Relaxed crystal structures

La3Lu2Al3O12 (Ia-3d), relaxed in r2SCAN:
{"group": "Ia-3d", "cell": {"a": 12.901}, "sites": [["La", "24c", 0.125, 0, 0.25], ["Lu", "16a", 0, 0, 0], ["Al", "24d", 0.375, 0, 0.25], ["O", "96h", 0.0353, 0.0537, 0.6587]]}

La3Y2Al3O12 (Ia-3d), relaxed in r2SCAN:
{"group": "Ia-3d", "cell": {"a": 12.983}, "sites": [["La", "24c", 0.125, 0, 0.25], ["Y", "16a", 0, 0, 0], ["Al", "24d", 0.375, 0, 0.25], ["O", "96h", 0.0354, 0.055, 0.6605]]}

La3Y2Al3O12 (Ia-3d), relaxed in PBEsol:
{"group": "Ia-3d", "cell": {"a": 12.917}, "sites": [["La", "24c", 0.125, 0, 0.25], ["Y", "16a", 0, 0, 0], ["Al", "24d", 0.375, 0, 0.25], ["O", "96h", 0.0346, 0.0559, 0.6602]]}

Y2Ac3Al3O12 (Ia-3d), relaxed in r2SCAN:
{"group": "Ia-3d", "cell": {"a": 13.205}, "sites": [["Ac", "24c", 0.125, 0, 0.25], ["Y", "16a", 0, 0, 0], ["Al", "24d", 0.375, 0, 0.25], ["O", "96h", 0.0374, 0.0522, 0.6593]]}

Lu2Ac3Al3O12 (Ia-3d), relaxed in r2SCAN:
{"group": "Ia-3d", "cell": {"a": 13.121}, "sites": [["Ac", "24c", 0.125, 0, 0.25], ["Lu", "16a", 0, 0, 0], ["Al", "24d", 0.375, 0, 0.25], ["O", "96h", 0.0374, 0.0508, 0.6575]]}
